Relaxed surfaces of Zr6ON (R32)

Miller indices refer to the conventional cell with roughly a = 5.7 Å, c = 31.4 Å. A slab's termination, or an adsorbate's site, needn't be the most stable one. Unless it was free, the lattice is the bulk crystal's, which may come from another functional.

A (11-26) slab with CO added as an adsorbate (CN8O9Zr48), relaxed in RPBE with the first 32 atoms held:
66
Lattice="9.8617 0 0 3.2872 11.9976 0 0 0 24.0216" pbc="T T F"
O 9.838 2.318 6.329
N 8.229 8.323 6.342
Zr 4.922 0.706 6.383
Zr 3.264 6.658 6.407
Zr 6.637 6.764 6.407
Zr 9.874 6.77 6.421
Zr 1.593 0.716 6.453
Zr 8.206 0.782 6.455
Zr 1.532 3.984 6.786
Zr 4.945 3.966 6.76
Zr 8.259 3.993 6.83
Zr 6.689 9.944 6.776
Zr 9.725 9.945 6.772
Zr 3.313 9.975 6.795
O 6.578 0.016 7.767
N 11.499 6 7.759
Zr 3.287 2.11 8.831
Zr 6.539 2.08 8.776
Zr 9.897 2.08 8.776
Zr 8.142 8.068 8.756
Zr 11.581 8.068 8.756
Zr 4.931 8.131 8.872
O 4.931 3.695 9.007
N 3.287 9.708 9
Zr 3.27 5.294 9.146
Zr 6.525 5.349 9.249
Zr 9.929 5.335 9.222
Zr 4.864 11.311 9.235
Zr 11.523 11.27 9.159
Zr 8.268 11.325 9.261
O 1.644 1.386 10.252
N 6.574 7.37 10.26
Zr 3.233 9.465 11.249
Zr 1.598 3.42 11.258
Zr 4.956 3.457 11.269
Zr 8.214 3.453 11.313
Zr 6.675 9.407 11.272
Zr 9.871 9.471 11.369
O 9.848 5.016 11.538
N 8.193 11.05 11.536
Zr 6.519 0.64 11.721
Zr 3.321 0.666 11.706
Zr 4.995 6.698 11.734
Zr 9.905 0.683 11.758
Zr 8.193 6.641 11.759
Zr 11.471 6.661 11.769
O 6.555 2.745 12.708
N 11.521 8.749 12.742
Zr 6.547 4.784 13.73
Zr 11.633 10.786 13.733
Zr 3.28 4.82 13.847
Zr 9.831 4.799 13.836
Zr 8.271 10.908 13.778
Zr 4.877 10.882 13.851
Zr 8.192 1.948 14.041
Zr 3.251 7.999 14.014
Zr 4.904 2.039 14.055
Zr 9.909 7.989 14.104
N 9.81 0.471 14.166
O 4.876 6.39 14.202
Zr 6.494 7.903 14.241
Zr 1.483 2.069 14.261
C 8.139 6.385 14.31
N 6.617 9.933 14.494
O 1.722 3.991 14.955
O 9.297 6.314 15.253

A (0001) slab with Cl added as an adsorbate (ClN6O6Zr36), relaxed in RPBE with the first 24 atoms held:
49
Lattice="0 9.8617 0 -8.5405 4.9309 0 0 0 24.2186" pbc="T T F"
O 0 0 6.622
O -2.847 4.931 6.622
O -5.694 9.862 6.622
Zr -1.969 3.319 7.618
Zr -4.682 4.976 7.618
Zr -7.584 6.497 7.618
Zr -1.89 6.497 7.618
Zr -4.816 8.25 7.618
Zr -7.529 9.907 7.618
Zr -1.835 9.907 7.618
Zr -4.737 11.428 7.618
Zr -7.662 13.181 7.618
O -2.847 1.644 8.872
O -5.694 6.574 8.872
O 0 6.574 8.872
Zr -0.968 1.576 10.214
Zr -3.728 3.305 10.214
Zr -6.691 4.981 10.214
Zr -0.998 4.981 10.214
Zr -3.815 6.507 10.214
Zr -6.575 8.235 10.214
Zr -0.881 8.235 10.214
Zr -3.845 9.912 10.214
Zr -6.661 11.438 10.214
N -0.004 0.004 11.523
N -2.839 4.932 11.53
N -5.69 9.859 11.525
Zr -1.872 3.352 12.888
Zr -4.701 4.871 12.86
Zr -7.677 6.566 12.886
Zr -1.982 6.558 12.918
Zr -4.713 8.278 12.877
Zr -7.54 9.789 12.888
Zr -1.847 9.784 12.885
Zr -4.827 11.502 12.867
Zr -7.559 13.223 12.863
N -5.708 3.311 14.128
N -0.007 3.284 14.151
N -2.846 8.224 14.162
Zr -3.898 3.284 15.411
Zr -6.621 4.895 15.43
Zr -3.764 9.844 15.387
Zr -6.604 11.594 15.416
Zr -0.918 1.724 15.466
Zr -0.884 4.864 15.469
Zr -3.818 6.702 15.488
Zr -6.731 8.207 15.463
Zr -1.028 8.245 15.493
Cl -1.906 6.519 17.356

A (0001) slab with Cl added as an adsorbate (ClN6O6Zr36), relaxed in RPBE with the first 24 atoms held:
49
Lattice="0 9.8617 0 -8.5405 4.9309 0 0 0 24.2186" pbc="T T F"
O 0 0 6.622
O -2.847 4.931 6.622
O -5.694 9.862 6.622
Zr -1.969 3.319 7.618
Zr -4.682 4.976 7.618
Zr -7.584 6.497 7.618
Zr -1.89 6.497 7.618
Zr -4.816 8.25 7.618
Zr -7.529 9.907 7.618
Zr -1.835 9.907 7.618
Zr -4.737 11.428 7.618
Zr -7.662 13.181 7.618
O -2.847 1.644 8.872
O -5.694 6.574 8.872
O 0 6.574 8.872
Zr -0.968 1.576 10.214
Zr -3.728 3.305 10.214
Zr -6.691 4.981 10.214
Zr -0.998 4.981 10.214
Zr -3.815 6.507 10.214
Zr -6.575 8.235 10.214
Zr -0.881 8.235 10.214
Zr -3.845 9.912 10.214
Zr -6.661 11.438 10.214
N -2.842 4.929 11.527
N -5.695 9.866 11.527
N -0.003 9.858 11.527
Zr -1.874 3.354 12.897
Zr -4.694 4.87 12.88
Zr -7.669 6.561 12.88
Zr -1.985 6.571 12.874
Zr -4.717 8.292 12.88
Zr -7.546 9.787 12.874
Zr -1.851 9.807 12.897
Zr -4.815 11.492 12.897
Zr -7.55 13.226 12.874
N -5.693 3.292 14.146
N -8.537 8.215 14.146
N -2.851 8.216 14.146
Zr -6.603 4.884 15.439
Zr -0.889 4.917 15.415
Zr -3.774 6.632 15.438
Zr -6.703 8.208 15.438
Zr -0.99 8.173 15.414
Zr -6.66 11.563 15.414
Zr -0.895 1.766 15.475
Zr -3.928 3.272 15.475
Zr -3.717 9.754 15.475
Cl -2.846 1.643 17.341

A (11-26) slab with Cl added as an adsorbate (ClN8O8Zr48), relaxed in RPBE with the first 32 atoms held:
65
Lattice="9.8617 0 0 3.2872 11.9976 0 0 0 24.0216" pbc="T T F"
O 1.644 4.019 6.565
N 6.613 9.896 7.083
N 9.815 0.454 7.347
Zr 1.485 2.066 7.276
O 4.936 6.337 7.312
Zr 6.548 7.912 7.315
Zr 9.924 8.025 7.427
Zr 4.88 2.037 7.453
Zr 8.213 1.952 7.46
Zr 3.269 7.971 7.473
Zr 3.256 4.819 7.648
Zr 9.899 4.776 7.73
Zr 4.86 10.853 7.698
Zr 6.448 4.738 7.803
Zr 11.624 10.765 7.776
Zr 8.271 10.895 7.764
O 6.574 2.737 8.764
N 11.505 8.721 8.756
Zr 6.507 0.664 9.781
Zr 9.912 0.679 9.755
Zr 4.998 6.686 9.793
Zr 11.456 6.7 9.767
Zr 3.305 0.623 9.857
Zr 8.201 6.645 9.869
O 9.862 5.046 10.008
N 8.218 11.059 10.016
Zr 9.862 9.482 10.144
Zr 1.608 3.431 10.239
Zr 4.966 3.431 10.239
Zr 8.218 3.461 10.185
Zr 3.211 9.419 10.26
Zr 6.65 9.419 10.26
O 1.623 1.387 11.241
N 6.562 7.381 11.26
Zr 9.929 5.314 12.297
Zr 6.507 5.356 12.301
Zr 4.862 11.31 12.267
Zr 8.271 11.305 12.255
Zr 3.269 5.285 12.406
Zr 11.522 11.269 12.379
O 4.925 3.69 12.528
N 3.304 9.705 12.539
Zr 3.255 2.093 12.739
Zr 9.891 2.082 12.731
Zr 4.925 8.098 12.71
Zr 8.142 8.054 12.743
Zr 6.51 2.082 12.757
Zr 11.559 8.089 12.777
O 6.566 0.018 13.761
N 11.481 6.006 13.758
Zr 1.5 3.973 14.734
Zr 8.263 4.011 14.658
Zr 9.725 9.943 14.749
Zr 3.301 9.974 14.732
Zr 6.686 9.957 14.726
Zr 4.939 3.931 14.759
Zr 1.567 0.71 15.06
Zr 4.906 0.704 15.147
Zr 8.184 0.802 15.07
Zr 9.856 6.755 15.103
O 9.815 2.325 15.19
Zr 3.171 6.672 15.153
Zr 6.656 6.825 15.196
N 8.231 8.325 15.164
Cl 4.949 5.733 16.9

A (11-26) slab with Cl added as an adsorbate (ClN8O8Zr48), relaxed in RPBE with the first 32 atoms held:
65
Lattice="9.8617 0 0 3.2872 11.9976 0 0 0 24.0216" pbc="T T F"
O 1.644 4.019 6.565
N 6.613 9.896 7.083
N 9.815 0.454 7.347
Zr 1.485 2.066 7.276
O 4.936 6.337 7.312
Zr 6.548 7.912 7.315
Zr 9.924 8.025 7.427
Zr 4.88 2.037 7.453
Zr 8.213 1.952 7.46
Zr 3.269 7.971 7.473
Zr 3.256 4.819 7.648
Zr 9.899 4.776 7.73
Zr 4.86 10.853 7.698
Zr 6.448 4.738 7.803
Zr 11.624 10.765 7.776
Zr 8.271 10.895 7.764
O 6.574 2.737 8.764
N 11.505 8.721 8.756
Zr 6.507 0.664 9.781
Zr 9.912 0.679 9.755
Zr 4.998 6.686 9.793
Zr 11.456 6.7 9.767
Zr 3.305 0.623 9.857
Zr 8.201 6.645 9.869
O 9.862 5.046 10.008
N 8.218 11.059 10.016
Zr 9.862 9.482 10.144
Zr 1.608 3.431 10.239
Zr 4.966 3.431 10.239
Zr 8.218 3.461 10.185
Zr 3.211 9.419 10.26
Zr 6.65 9.419 10.26
O 1.62 1.386 11.245
N 6.577 7.376 11.24
Zr 9.916 5.307 12.299
Zr 6.509 5.352 12.294
Zr 4.863 11.312 12.271
Zr 8.267 11.295 12.26
Zr 3.261 5.291 12.417
Zr 11.534 11.263 12.4
O 4.925 3.705 12.523
Zr 4.916 8.092 12.628
N 3.306 9.705 12.565
Zr 3.252 2.096 12.75
Zr 9.878 2.087 12.729
Zr 6.494 2.079 12.771
Zr 8.122 8.068 12.757
Zr 11.552 8.081 12.817
O 6.558 0 13.775
N 11.472 5.993 13.777
Zr 1.502 3.974 14.745
Zr 8.223 3.984 14.705
Zr 4.912 3.97 14.778
Zr 3.364 9.918 14.768
Zr 6.671 9.944 14.803
Zr 9.692 9.922 14.755
Zr 1.56 0.703 15.047
Zr 4.889 0.692 15.144
Zr 8.189 0.778 15.067
Zr 9.802 6.735 15.093
Zr 6.522 6.804 15.121
O 9.807 2.305 15.193
Zr 3.188 6.659 15.203
N 8.194 8.305 15.17
Cl 4.754 8.41 16.709
